Relaxed structures: Ia-3 Mg3P2(100) on I-42m Cu2CdSiTe4(001)

1 cell of Mg3P2(100) on 4 of Cu2CdSiTe4(001), with [010] along [100]; the film is strained by +2.3% and +2.3% in the plane and −1.9% along its normal. The learned potential PET-MAD placed the film on the substrate, for up to three pairs of terminations. DFT then relaxed up to 6 Å on each side of the interface, with the rest of the substrate held and the rest of the film rigid, and the same atoms of each slab alone.

The interface (16 Cd, 32 Cu, 96 Mg, 64 P, 16 Si and 64 Te atoms), relaxed in r2SCAN+rVV10:
288
Lattice="12.2386 0 0 0 12.2386 0 0 0 61.44" pbc="T T F"
Cu 3.054 0.032 6.769
Cu 9.174 0.032 6.769
Te 4.938 1.543 6.776
Te 11.057 1.543 6.776
Te 1.202 4.6 6.773
Te 7.322 4.6 6.773
Cu 3.054 6.151 6.769
Cu 9.174 6.151 6.769
Te 4.938 7.663 6.776
Te 11.057 7.663 6.776
Te 1.202 10.719 6.773
Te 7.322 10.719 6.773
Cd 3.054 3.055 8.313
Cd 9.173 3.055 8.313
Cd 3.054 9.174 8.313
Cd 9.173 9.174 8.313
Si 6.117 0.001 8.408
Si 12.236 0.001 8.408
Si 6.117 6.121 8.408
Si 12.236 6.121 8.408
Te 1.423 1.406 9.982
Te 7.542 1.406 9.982
Te 4.691 4.713 9.977
Te 10.81 4.713 9.977
Te 1.423 7.525 9.982
Te 7.542 7.525 9.982
Te 4.691 10.832 9.977
Te 10.81 10.832 9.977
Cu 3.06 0 11.33
Cu 9.179 0 11.33
Cu 0 3.06 11.33
Cu 6.119 3.06 11.33
Cu 3.06 6.119 11.33
Cu 9.179 6.119 11.33
Cu 0 9.179 11.33
Cu 6.119 9.179 11.33
Te 4.465 1.655 12.686
Te 10.584 1.655 12.686
Te 1.655 4.465 12.686
Te 7.774 4.465 12.686
Te 4.465 7.774 12.686
Te 10.584 7.774 12.686
Te 1.655 10.584 12.686
Te 7.774 10.584 12.686
Cd 0 0 14.277
Cd 6.119 0 14.277
Si 3.06 3.06 14.277
Si 9.179 3.06 14.277
Cd 0 6.119 14.277
Cd 6.119 6.119 14.277
Si 3.06 9.179 14.277
Si 9.179 9.179 14.277
Te 1.655 1.655 15.869
Te 7.774 1.655 15.869
Te 4.465 4.465 15.869
Te 10.584 4.465 15.869
Te 1.655 7.774 15.869
Te 7.774 7.774 15.869
Te 4.465 10.584 15.869
Te 10.584 10.584 15.869
Cu 3.06 0 17.224
Cu 9.179 0 17.224
Cu 0 3.06 17.224
Cu 6.119 3.06 17.224
Cu 3.06 6.119 17.224
Cu 9.179 6.119 17.224
Cu 0 9.179 17.224
Cu 6.119 9.179 17.224
Te 4.714 1.405 18.58
Te 10.834 1.405 18.58
Te 1.405 4.714 18.58
Te 7.524 4.714 18.58
Te 4.714 7.524 18.58
Te 10.834 7.524 18.58
Te 1.405 10.834 18.58
Te 7.524 10.834 18.58
Si 0 0 20.171
Si 6.119 0 20.171
Cd 3.06 3.06 20.171
Cd 9.179 3.06 20.171
Si 0 6.119 20.171
Si 6.119 6.119 20.171
Cd 3.06 9.179 20.171
Cd 9.179 9.179 20.171
Te 1.405 1.405 21.763
Te 7.524 1.405 21.763
Te 4.714 4.714 21.763
Te 10.834 4.714 21.763
Te 1.405 7.524 21.763
Te 7.524 7.524 21.763
Te 4.714 10.834 21.763
Te 10.834 10.834 21.763
Cu 3.06 0 23.118
Cu 9.179 0 23.118
Cu 0 3.06 23.118
Cu 6.119 3.06 23.118
Cu 3.06 6.119 23.118
Cu 9.179 6.119 23.118
Cu 0 9.179 23.118
Cu 6.119 9.179 23.118
Te 10.477 1.731 24.436
Te 10.656 7.688 24.436
Te 4.536 1.598 24.527
Te 1.728 4.404 24.474
Te 7.737 4.5 24.456
Te 4.382 7.862 24.462
Te 1.626 10.621 24.461
Te 7.724 10.63 24.472
Cd 0.261 0.441 25.843
Cd 5.909 6.043 25.924
Si 9.212 9.163 25.895
Si 8.998 3.023 26.097
Si 3.174 3.056 26.128
Cd 0.093 6.034 26.064
Si 2.987 9.239 26.122
Cd 6.089 12.199 26.318
Te 10.766 10.681 27.229
Te 7.774 7.723 27.444
Te 10.751 4.143 27.601
Te 1.898 1.593 27.747
Te 4.472 4.516 27.711
Te 7.881 1.55 27.842
Te 1.769 7.685 27.794
Te 4.272 10.601 27.837
Cu 11.86 8.795 28.602
Cu 6.477 9.671 28.639
Cu 5.728 2.498 28.749
Cu 0.868 3.62 28.816
Mg 9.149 9.558 29.085
Mg 11.529 6.196 29.165
P 7.517 10.884 30.237
P 1.175 5.187 30.337
P 4.457 1.91 30.483
P 10.642 8.104 30.468
Mg 6.332 0.482 31.395
Mg 2.537 3.35 31.355
Mg 2.84 6.526 31.531
Mg 6.003 9.511 31.603
Mg 8.983 6.56 31.677
Mg 0.009 9.597 31.698
Mg 9.023 9.816 32.079
Mg 3.258 0.52 32.169
Mg 5.694 3.286 32.184
Mg 12.072 6.352 32.176
P 1.51 8.091 33.041
P 1.456 1.897 33.127
P 7.499 1.906 33.136
P 4.168 5.048 33.056
P 10.236 5.042 33.137
P 7.453 7.994 33.053
P 4.75 11.036 33.125
P 10.888 11.036 33.139
Mg 12.031 3.515 34.234
Mg 9.138 0.319 34.271
Mg 5.921 6.357 34.336
Mg 3.01 9.714 34.357
Mg 0.127 0.329 34.609
Mg 5.904 0.645 34.634
Mg 3.031 3.19 34.618
Mg 8.794 3.499 34.617
Mg 9.173 6.742 34.695
Mg 11.973 9.337 34.692
Mg 2.723 6.441 34.761
Mg 6.209 9.628 34.785
P 10.586 1.915 35.771
P 4.462 8.033 35.774
P 1.402 4.683 36.045
P 7.527 11.383 36.047
P 7.526 5.264 36.05
P 1.405 10.806 36.05
P 4.463 1.916 36.322
P 10.586 8.034 36.328
Mg 2.694 0.331 37.359
Mg 6.235 3.5 37.36
Mg 0.112 6.442 37.36
Mg 8.818 9.627 37.362
Mg 9.182 0.632 37.456
Mg 11.986 3.198 37.458
Mg 5.873 6.75 37.457
Mg 3.054 9.321 37.458
Mg 5.935 0.262 37.788
Mg 2.99 3.572 37.79
Mg 9.117 6.379 37.791
Mg 12.057 9.688 37.793
P 1.403 1.916 38.982
P 7.522 1.915 38.983
P 4.753 4.973 38.982
P 10.872 4.973 38.985
P 1.407 8.034 38.984
P 7.528 8.032 38.983
P 4.176 11.096 38.98
P 10.297 11.098 38.983
Mg 12.057 0.261 40.177
Mg 9.11 3.568 40.175
Mg 2.996 6.379 40.173
Mg 5.936 9.688 40.169
Mg 3.062 0.633 40.508
Mg 5.864 3.198 40.509
Mg 11.993 6.748 40.508
Mg 9.178 9.324 40.507
Mg 8.811 0.33 40.608
Mg 0.112 3.501 40.607
Mg 6.233 6.442 40.605
Mg 2.7 9.628 40.605
P 10.581 1.914 41.643
P 4.466 8.035 41.639
P 7.524 4.687 41.919
P 1.407 5.264 41.915
P 7.521 10.802 41.913
P 1.407 11.383 41.919
P 4.467 1.915 42.196
P 10.582 8.035 42.19
Mg 6.231 0.323 43.229
Mg 2.699 3.508 43.23
Mg 8.813 6.45 43.228
Mg 0.116 9.619 43.229
Mg 11.992 0.631 43.325
Mg 9.174 3.201 43.326
Mg 3.062 6.751 43.325
Mg 5.867 9.317 43.327
Mg 2.998 0.26 43.66
Mg 5.938 3.569 43.662
Mg 12.055 6.381 43.656
Mg 9.109 9.692 43.658
P 10.296 4.977 44.849
P 1.408 1.913 44.852
P 7.526 1.915 44.853
P 4.177 4.978 44.851
P 1.403 8.034 44.852
P 7.522 8.035 44.85
P 4.753 11.093 44.853
P 10.872 11.092 44.85
Mg 9.115 0.26 46.041
Mg 12.055 3.569 46.038
Mg 5.938 6.38 46.045
Mg 2.991 9.687 46.044
Mg 5.874 0.629 46.376
Mg 3.059 3.204 46.376
Mg 9.182 6.752 46.376
Mg 11.983 9.318 46.378
Mg 0.114 0.323 46.474
Mg 8.82 3.508 46.473
Mg 2.691 6.449 46.477
Mg 6.231 9.62 46.475
P 10.586 1.915 47.508
P 4.462 8.033 47.511
P 1.402 4.683 47.782
P 7.526 5.264 47.787
P 1.405 10.806 47.787
P 7.527 11.383 47.784
P 4.463 1.916 48.059
P 10.586 8.034 48.065
Mg 2.735 0.313 49.026
Mg 6.19 3.518 49.024
Mg 9.207 0.606 49.129
Mg 11.962 3.222 49.133
Mg 5.909 6.747 49.212
Mg 3.02 9.322 49.214
Mg 0.142 6.451 49.287
Mg 8.784 9.615 49.288
Mg 5.959 0.267 49.5
Mg 2.966 3.562 49.505
Mg 9.15 6.452 49.521
Mg 12.016 9.615 49.519
P 4.729 4.89 50.696
P 10.867 4.887 50.731
P 7.516 7.968 50.713
P 1.41 8.101 50.713
P 4.202 11.181 50.696
P 10.299 11.186 50.725
P 1.395 1.917 50.759
P 7.532 1.911 50.752
Mg 8.744 4.041 51.621
Mg 3.254 6.696 51.626
Mg 5.67 9.372 51.632
Mg 0.179 12.015 51.622
Mg 2.973 0.516 52.177
Mg 9.214 0.626 52.163
Mg 11.944 3.198 52.166
Mg 5.948 3.3 52.169
Mg 6.3 6.625 52.522
Mg 2.626 9.429 52.531
P 4.463 8.027 53.325
P 7.294 4.67 53.67
P 1.617 11.38 53.669
P 10.572 1.918 53.909
Mg 12.22 0.393 54.698
Mg 9.004 3.518 54.701

The strained slab of Ia-3 Mg3P2(100) alone (96 Mg and 64 P atoms), relaxed in r2SCAN+rVV10:
160
Lattice="12.2386 0 0 0 12.2386 0 0 0 40.32" pbc="T T F"
Mg 12.152 6.473 7.328
Mg 8.96 9.55 7.314
P 10.573 8.033 8.209
P 1.579 5.269 8.386
P 7.342 10.808 8.38
P 4.461 1.917 8.692
Mg 6.286 0.49 9.548
Mg 2.631 3.341 9.543
Mg 2.962 6.611 9.882
Mg 9.194 6.734 9.917
Mg 11.966 9.334 9.911
Mg 5.964 9.465 9.883
Mg 3.272 0.602 10.422
Mg 5.652 3.233 10.421
Mg 0.146 5.952 10.415
Mg 8.787 10.121 10.399
P 7.513 1.859 11.346
P 1.413 1.975 11.347
P 1.413 8.043 11.304
P 7.515 8.035 11.307
P 10.87 11.004 11.348
P 4.206 5.054 11.37
P 10.296 5.067 11.352
P 4.722 11.023 11.372
Mg 9.151 0.331 12.546
Mg 12.016 3.502 12.547
Mg 5.956 6.386 12.58
Mg 2.973 9.69 12.581
Mg 0.144 0.336 12.8
Mg 8.783 3.498 12.802
Mg 5.906 0.641 12.861
Mg 3.022 3.196 12.858
Mg 9.203 6.736 12.942
Mg 11.965 9.34 12.941
Mg 2.735 6.43 13.04
Mg 6.192 9.643 13.042
P 10.586 1.918 14.014
P 4.462 8.036 14.018
P 1.402 4.686 14.288
P 7.526 5.267 14.294
P 1.405 10.809 14.293
P 7.527 11.386 14.29
P 4.463 1.919 14.565
P 10.586 8.037 14.571
Mg 2.694 0.334 15.603
Mg 6.235 3.503 15.604
Mg 0.112 6.445 15.604
Mg 8.818 9.63 15.605
Mg 9.182 0.635 15.7
Mg 11.986 3.201 15.702
Mg 5.873 6.753 15.7
Mg 3.054 9.324 15.701
Mg 5.935 0.265 16.031
Mg 2.99 3.575 16.033
Mg 9.117 6.382 16.035
Mg 12.057 9.692 16.037
P 1.403 1.919 17.225
P 7.522 1.918 17.227
P 4.753 4.976 17.225
P 10.872 4.976 17.228
P 1.407 8.037 17.228
P 7.528 8.036 17.227
P 4.176 11.1 17.224
P 10.297 11.101 17.226
Mg 12.057 0.264 18.42
Mg 9.11 3.571 18.419
Mg 2.996 6.382 18.416
Mg 5.936 9.691 18.413
Mg 3.062 0.636 18.751
Mg 5.864 3.201 18.753
Mg 6.233 6.445 18.849
Mg 11.993 6.752 18.751
Mg 9.178 9.327 18.75
Mg 2.7 9.631 18.848
Mg 8.811 0.333 18.852
Mg 0.112 3.504 18.85
P 10.581 1.917 19.886
P 4.466 8.038 19.883
P 7.524 4.69 20.162
P 1.407 5.267 20.159
P 7.521 10.805 20.157
P 1.407 11.386 20.162
P 4.467 1.918 20.439
P 10.582 8.038 20.434
Mg 6.231 0.326 21.472
Mg 2.699 3.511 21.474
Mg 8.813 6.453 21.471
Mg 0.116 9.622 21.472
Mg 11.992 0.634 21.569
Mg 9.174 3.204 21.57
Mg 3.062 6.754 21.568
Mg 5.867 9.32 21.57
Mg 2.998 0.263 21.903
Mg 5.938 3.572 21.905
Mg 12.055 6.384 21.899
Mg 9.109 9.695 21.902
P 1.408 1.916 23.095
P 7.526 1.918 23.096
P 4.177 4.981 23.094
P 10.296 4.98 23.092
P 1.403 8.037 23.095
P 7.522 8.038 23.094
P 4.753 11.096 23.097
P 10.872 11.095 23.093
Mg 9.115 0.263 24.285
Mg 12.055 3.572 24.281
Mg 5.938 6.383 24.289
Mg 2.991 9.69 24.287
Mg 5.874 0.632 24.62
Mg 3.059 3.207 24.619
Mg 9.182 6.756 24.62
Mg 11.983 9.321 24.621
Mg 0.114 0.326 24.717
Mg 8.82 3.511 24.717
Mg 2.691 6.452 24.72
Mg 6.231 9.623 24.719
P 10.586 1.918 25.751
P 4.462 8.036 25.755
P 1.402 4.686 26.025
P 7.526 5.267 26.031
P 1.405 10.809 26.03
P 7.527 11.386 26.027
P 4.463 1.919 26.302
P 10.586 8.037 26.308
Mg 2.735 0.316 27.269
Mg 6.19 3.521 27.267
Mg 9.207 0.61 27.372
Mg 11.962 3.225 27.377
Mg 0.142 6.454 27.53
Mg 5.909 6.75 27.455
Mg 3.02 9.325 27.457
Mg 8.784 9.618 27.532
Mg 5.959 0.27 27.743
Mg 2.966 3.565 27.748
Mg 9.15 6.455 27.764
Mg 12.016 9.618 27.762
P 4.729 4.893 28.94
P 4.202 11.184 28.939
P 1.395 1.92 29.002
P 7.532 1.914 28.995
P 10.867 4.89 28.975
P 7.516 7.971 28.956
P 1.41 8.104 28.956
P 10.299 11.189 28.968
Mg 8.744 4.045 29.864
Mg 3.254 6.699 29.869
Mg 5.67 9.375 29.875
Mg 0.179 12.018 29.866
Mg 2.973 0.519 30.42
Mg 9.214 0.629 30.407
Mg 11.944 3.201 30.409
Mg 5.948 3.303 30.413
Mg 6.3 6.628 30.766
Mg 2.626 9.433 30.775
P 4.463 8.031 31.568
P 7.294 4.673 31.913
P 1.617 11.383 31.912
P 10.572 1.921 32.152
Mg 12.22 0.397 32.941
Mg 9.004 3.521 32.945

The interface (16 Cd, 32 Cu, 96 Mg, 64 P, 16 Si and 64 Te atoms), relaxed in r2SCAN+rVV10:
288
Lattice="12.2386 0 0 0 12.2386 0 0 0 60.48" pbc="T T F"
Cu 3.054 0.032 6.542
Cu 9.174 0.032 6.542
Te 4.938 1.543 6.549
Te 11.057 1.543 6.549
Te 1.202 4.6 6.546
Te 7.322 4.6 6.546
Cu 3.054 6.151 6.542
Cu 9.174 6.151 6.542
Te 4.938 7.663 6.549
Te 11.057 7.663 6.549
Te 1.202 10.719 6.546
Te 7.322 10.719 6.546
Cd 3.054 3.055 8.086
Cd 9.173 3.055 8.086
Cd 3.054 9.174 8.086
Cd 9.173 9.174 8.086
Si 6.117 0.001 8.181
Si 12.236 0.001 8.181
Si 6.117 6.121 8.181
Si 12.236 6.121 8.181
Te 1.423 1.406 9.755
Te 7.542 1.406 9.755
Te 4.691 4.713 9.75
Te 10.81 4.713 9.75
Te 1.423 7.525 9.755
Te 7.542 7.525 9.755
Te 4.691 10.832 9.75
Te 10.81 10.832 9.75
Cu 3.06 0 11.104
Cu 9.179 0 11.104
Cu 0 3.06 11.104
Cu 6.119 3.06 11.104
Cu 3.06 6.119 11.104
Cu 9.179 6.119 11.104
Cu 0 9.179 11.104
Cu 6.119 9.179 11.104
Te 4.465 1.655 12.459
Te 10.584 1.655 12.459
Te 1.655 4.465 12.459
Te 7.774 4.465 12.459
Te 4.465 7.774 12.459
Te 10.584 7.774 12.459
Te 1.655 10.584 12.459
Te 7.774 10.584 12.459
Cd 0 0 14.051
Cd 6.119 0 14.051
Si 3.06 3.06 14.051
Si 9.179 3.06 14.051
Cd 0 6.119 14.051
Cd 6.119 6.119 14.051
Si 3.06 9.179 14.051
Si 9.179 9.179 14.051
Te 1.655 1.655 15.642
Te 7.774 1.655 15.642
Te 4.465 4.465 15.642
Te 10.584 4.465 15.642
Te 1.655 7.774 15.642
Te 7.774 7.774 15.642
Te 4.465 10.584 15.642
Te 10.584 10.584 15.642
Cu 3.06 0 16.997
Cu 9.179 0 16.997
Cu 0 3.06 16.997
Cu 6.119 3.06 16.997
Cu 3.06 6.119 16.997
Cu 9.179 6.119 16.997
Cu 0 9.179 16.997
Cu 6.119 9.179 16.997
Te 4.714 1.405 18.353
Te 10.834 1.405 18.353
Te 1.405 4.714 18.353
Te 7.524 4.714 18.353
Te 4.714 7.524 18.353
Te 10.834 7.524 18.353
Te 1.405 10.834 18.353
Te 7.524 10.834 18.353
Si 0 0 19.945
Si 6.119 0 19.945
Cd 3.06 3.06 19.945
Cd 9.179 3.06 19.945
Si 0 6.119 19.945
Si 6.119 6.119 19.945
Cd 3.06 9.179 19.945
Cd 9.179 9.179 19.945
Te 1.405 1.405 21.536
Te 7.524 1.405 21.536
Te 4.714 4.714 21.536
Te 10.834 4.714 21.536
Te 1.405 7.524 21.536
Te 7.524 7.524 21.536
Te 4.714 10.834 21.536
Te 10.834 10.834 21.536
Cu 3.06 0 22.892
Cu 9.179 0 22.892
Cu 0 3.06 22.892
Cu 6.119 3.06 22.892
Cu 3.06 6.119 22.892
Cu 9.179 6.119 22.892
Cu 0 9.179 22.892
Cu 6.119 9.179 22.892
Te 10.584 1.675 24.208
Te 7.878 4.349 24.196
Te 10.662 7.694 24.232
Te 4.439 7.792 24.21
Te 1.752 10.455 24.223
Te 7.684 10.698 24.206
Te 4.46 1.647 24.309
Te 1.595 4.538 24.34
Cd 5.815 5.697 25.43
Cd 0.213 0.1 25.525
Si 9.155 9.197 25.589
Si 2.996 3.048 25.894
Si 9.241 3.023 25.917
Si 3.186 9.199 25.962
Cd 6.114 0.071 26.07
Cd 0.015 6.157 26.153
Te 7.472 7.732 26.853
Te 10.711 10.576 27.078
Te 1.54 1.63 27.387
Te 4.432 4.454 27.444
Te 8.035 1.56 27.581
Te 10.286 4.657 27.586
Te 4.24 10.828 27.643
Te 1.973 7.748 27.743
Cu 5.732 2.409 28.148
Cu 6.438 9.72 28.134
Cu 11.895 8.587 28.237
Cu 0.216 3.652 28.264
Mg 9.18 8.842 28.609
P 4.781 0.959 29.535
P 1.623 4.248 29.868
P 10.783 7.632 29.935
P 7.726 10.363 29.876
Mg 2.985 2.22 30.571
Mg 2.611 8.923 30.62
Mg 9.266 5.893 30.735
Mg 0.099 5.972 30.743
Mg 6.148 2.538 30.835
Mg 6.23 8.669 30.826
Mg 9.219 12.074 30.847
Mg 6.002 11.766 31.108
Mg 0.179 2.972 31.477
Mg 2.987 5.42 31.505
Mg 9.315 8.973 31.533
P 4.482 9.923 32.173
P 7.608 7.169 32.297
P 1.552 1.171 32.395
P 7.696 1.205 32.355
P 4.689 3.918 32.378
P 10.676 4.525 32.359
P 1.621 7.351 32.363
P 10.727 10.789 32.385
Mg 12.121 8.974 33.496
Mg 3.16 11.819 33.488
Mg 9.326 2.755 33.571
Mg 5.998 5.66 33.59
Mg 2.842 2.789 33.848
Mg 0.237 5.665 33.889
Mg 6.355 8.914 33.88
Mg 8.974 11.777 33.91
Mg 12.207 12.174 33.894
Mg 6.101 2.465 34.008
Mg 9.247 5.968 33.996
Mg 3.133 8.591 33.994
P 7.671 4.236 35.017
P 1.553 10.36 35.014
P 4.321 1.176 35.288
P 10.444 1.179 35.293
P 4.902 7.3 35.293
P 11.021 7.301 35.29
P 1.554 4.237 35.565
P 7.672 10.36 35.57
Mg 12.207 2.468 36.602
Mg 3.138 6.009 36.603
Mg 9.265 8.592 36.605
Mg 6.08 12.124 36.603
Mg 8.959 2.828 36.701
Mg 6.388 5.647 36.7
Mg 0.27 8.956 36.699
Mg 2.835 11.761 36.701
Mg 3.21 2.764 37.033
Mg 12.138 5.709 37.03
Mg 6.017 8.891 37.034
Mg 9.326 11.831 37.036
P 1.553 1.177 38.225
P 7.672 1.181 38.227
P 10.734 3.95 38.223
P 4.611 4.527 38.224
P 1.553 7.296 38.226
P 7.67 7.302 38.226
P 10.735 10.07 38.225
P 4.611 10.646 38.228
Mg 6.017 2.769 39.416
Mg 9.326 5.71 39.412
Mg 3.206 8.884 39.418
Mg 12.137 11.831 39.42
Mg 8.961 8.952 39.75
Mg 9.265 2.474 39.848
Mg 0.271 2.836 39.751
Mg 2.836 5.638 39.752
Mg 6.08 6.007 39.848
Mg 6.386 11.767 39.751
Mg 3.139 12.125 39.85
Mg 12.206 8.585 39.851
P 7.673 4.24 40.882
P 1.552 10.355 40.886
P 4.902 1.181 41.158
P 11.021 1.181 41.162
P 4.325 7.298 41.161
P 10.44 7.295 41.156
P 1.553 4.241 41.439
P 7.673 10.356 41.433
Mg 3.146 2.473 42.473
Mg 12.199 6.005 42.472
Mg 6.088 8.587 42.471
Mg 9.257 12.128 42.472
Mg 6.389 2.837 42.568
Mg 8.955 5.641 42.57
Mg 2.839 8.947 42.569
Mg 0.269 11.766 42.568
Mg 12.136 2.772 42.903
Mg 3.207 5.712 42.905
Mg 9.33 8.883 42.901
Mg 6.019 11.828 42.899
P 1.551 1.182 44.095
P 7.672 1.177 44.094
P 4.616 3.951 44.094
P 10.731 4.527 44.096
P 1.553 7.3 44.096
P 7.673 7.296 44.093
P 4.615 10.069 44.092
P 10.73 10.646 44.093
Mg 9.325 2.765 45.287
Mg 6.018 5.712 45.288
Mg 12.136 8.889 45.284
Mg 3.207 11.829 45.281
Mg 2.842 2.833 45.619
Mg 0.267 5.648 45.619
Mg 6.39 8.956 45.619
Mg 8.956 11.757 45.621
Mg 6.087 2.465 45.72
Mg 9.258 6.005 45.718
Mg 3.146 8.593 45.716
Mg 12.199 12.126 45.717
P 7.671 4.236 46.754
P 1.553 10.36 46.751
P 4.321 1.176 47.025
P 10.444 1.179 47.03
P 4.902 7.3 47.03
P 11.021 7.301 47.027
P 1.554 4.237 47.302
P 7.672 10.36 47.307
Mg 12.198 2.526 48.253
Mg 3.133 5.98 48.336
Mg 9.239 8.519 48.386
Mg 0.211 8.965 48.414
Mg 2.954 11.691 48.387
Mg 6.114 12.212 48.422
Mg 8.963 2.733 48.5
Mg 6.351 5.722 48.527
Mg 3.204 2.764 48.737
Mg 5.785 8.848 48.721
Mg 9.493 11.838 48.671
Mg 12.175 5.741 48.799
P 1.555 1.146 49.861
P 10.785 3.953 49.931
P 4.552 4.484 49.919
P 1.561 7.355 49.972
P 7.802 0.936 50.096
P 7.575 7.57 50.071
P 10.594 10.028 50.068
P 4.767 10.696 50.124
Mg 7.663 10.337 50.425
Mg 6.353 2.999 50.817
Mg 8.991 5.527 50.788
Mg 12.001 11.876 51.113
Mg 0.151 2.643 51.373
Mg 0.171 8.827 51.416
Mg 2.955 11.954 51.361
Mg 3.152 5.948 51.501
Mg 3.535 8.928 51.69
Mg 9.205 2.42 51.825
Mg 6.194 6.2 51.971
P 7.704 4.254 52.432
P 1.569 10.418 52.72
P 11.113 1.268 52.924
P 4.328 7.195 53.148
Mg 0.333 12.017 53.975

The strained slab of Ia-3 Mg3P2(100) alone (96 Mg and 64 P atoms), relaxed in r2SCAN+rVV10:
160
Lattice="12.2386 0 0 0 12.2386 0 0 0 40.32" pbc="T T F"
Mg 8.89 8.687 7.289
P 4.888 1.265 8.121
P 10.371 7.227 8.37
P 7.655 10.265 8.594
P 1.516 4.207 8.827
Mg 3.019 2.252 9.304
Mg 0.006 6.038 9.499
Mg 5.676 11.757 9.579
Mg 6.025 2.493 9.825
Mg 9.102 5.841 9.921
Mg 9.031 11.876 9.895
Mg 6.263 8.747 9.957
Mg 9.445 8.843 10.173
Mg 0.24 2.959 10.494
Mg 2.855 5.436 10.465
Mg 1.532 10.386 10.856
P 1.637 0.922 11.247
P 1.431 7.511 11.22
P 4.476 10.015 11.203
P 10.86 10.681 11.248
P 7.67 1.132 11.343
P 4.665 3.99 11.409
P 10.684 4.516 11.385
P 7.674 7.316 11.448
Mg 9.292 2.733 12.525
Mg 6.025 5.703 12.589
Mg 11.979 8.866 12.632
Mg 3.428 11.861 12.58
Mg 2.861 2.751 12.783
Mg 0.271 5.728 12.813
Mg 3.112 8.502 12.885
Mg 6.282 9.019 12.922
Mg 9 11.751 12.897
Mg 12.221 12.186 12.935
Mg 6.093 2.485 12.976
Mg 9.266 5.945 13.054
P 7.672 4.229 14.018
P 1.554 10.353 14.015
P 4.322 1.169 14.289
P 10.445 1.173 14.294
P 4.903 7.294 14.294
P 11.022 7.294 14.291
P 1.555 4.23 14.566
P 7.673 10.353 14.572
Mg 12.209 2.462 15.604
Mg 3.139 6.003 15.605
Mg 9.266 8.585 15.606
Mg 6.081 12.118 15.604
Mg 8.96 2.822 15.702
Mg 6.389 5.64 15.701
Mg 0.271 8.949 15.7
Mg 2.837 11.754 15.703
Mg 3.212 2.758 16.034
Mg 12.139 5.703 16.032
Mg 6.018 8.884 16.036
Mg 9.328 11.825 16.038
P 1.555 1.171 17.226
P 7.673 1.175 17.229
P 10.736 3.944 17.225
P 4.612 4.52 17.226
P 1.554 7.29 17.227
P 7.672 7.295 17.227
P 10.737 10.064 17.227
P 4.613 10.64 17.229
Mg 6.018 2.763 18.417
Mg 9.327 5.703 18.414
Mg 3.207 8.878 18.42
Mg 12.138 11.825 18.421
Mg 9.267 2.468 18.849
Mg 0.272 2.83 18.752
Mg 2.838 5.632 18.753
Mg 6.081 6.001 18.85
Mg 8.963 8.946 18.751
Mg 6.388 11.761 18.752
Mg 12.207 8.578 18.852
Mg 3.14 12.118 18.851
P 7.674 4.234 19.884
P 1.553 10.349 19.887
P 4.903 1.175 20.159
P 11.022 1.175 20.163
P 4.326 7.292 20.163
P 10.441 7.289 20.158
P 1.554 4.234 20.44
P 7.674 10.35 20.434
Mg 3.147 2.466 21.475
Mg 12.2 5.999 21.473
Mg 6.09 8.581 21.472
Mg 9.258 12.122 21.473
Mg 6.39 2.83 21.569
Mg 8.956 5.635 21.571
Mg 2.84 8.941 21.571
Mg 0.27 11.76 21.57
Mg 12.137 2.765 21.904
Mg 3.208 5.706 21.906
Mg 9.331 8.877 21.903
Mg 6.02 11.822 21.9
P 1.552 1.176 23.096
P 7.674 1.171 23.096
P 4.617 3.945 23.095
P 10.732 4.521 23.098
P 1.554 7.294 23.097
P 7.674 7.29 23.095
P 4.616 10.063 23.093
P 10.732 10.64 23.094
Mg 9.326 2.759 24.288
Mg 6.019 5.705 24.29
Mg 12.138 8.882 24.286
Mg 3.208 11.823 24.282
Mg 2.844 2.827 24.62
Mg 0.269 5.641 24.621
Mg 6.392 8.949 24.62
Mg 8.957 11.751 24.622
Mg 6.088 2.459 24.721
Mg 9.259 5.999 24.72
Mg 3.147 8.587 24.717
Mg 12.2 12.12 24.718
P 7.672 4.229 25.756
P 1.554 10.353 25.752
P 4.322 1.169 26.026
P 10.445 1.173 26.031
P 4.903 7.294 26.032
P 11.022 7.294 26.028
P 1.555 4.23 26.303
P 7.673 10.353 26.309
Mg 12.2 2.52 27.254
Mg 3.134 5.974 27.338
Mg 9.24 8.512 27.388
Mg 0.213 8.958 27.415
Mg 2.956 11.684 27.388
Mg 6.115 12.205 27.424
Mg 8.965 2.727 27.501
Mg 6.353 5.715 27.528
Mg 3.205 2.758 27.738
Mg 5.786 8.842 27.722
Mg 9.494 11.832 27.672
Mg 12.176 5.734 27.8
P 1.556 1.14 28.863
P 10.786 3.946 28.933
P 4.554 4.477 28.92
P 1.562 7.349 28.974
P 7.803 0.93 29.098
P 7.576 7.564 29.072
P 10.595 10.022 29.069
P 4.768 10.689 29.125
Mg 7.665 10.33 29.426
Mg 6.354 2.993 29.818
Mg 8.992 5.521 29.789
Mg 12.002 11.869 30.115
Mg 0.152 2.637 30.374
Mg 0.172 8.82 30.418
Mg 2.956 11.948 30.363
Mg 3.153 5.941 30.503
Mg 3.537 8.922 30.692
Mg 9.206 2.413 30.827
Mg 6.195 6.194 30.973
P 7.705 4.248 31.434
P 1.57 10.411 31.722
P 11.114 1.262 31.926
P 4.33 7.189 32.15
Mg 0.334 12.011 32.976
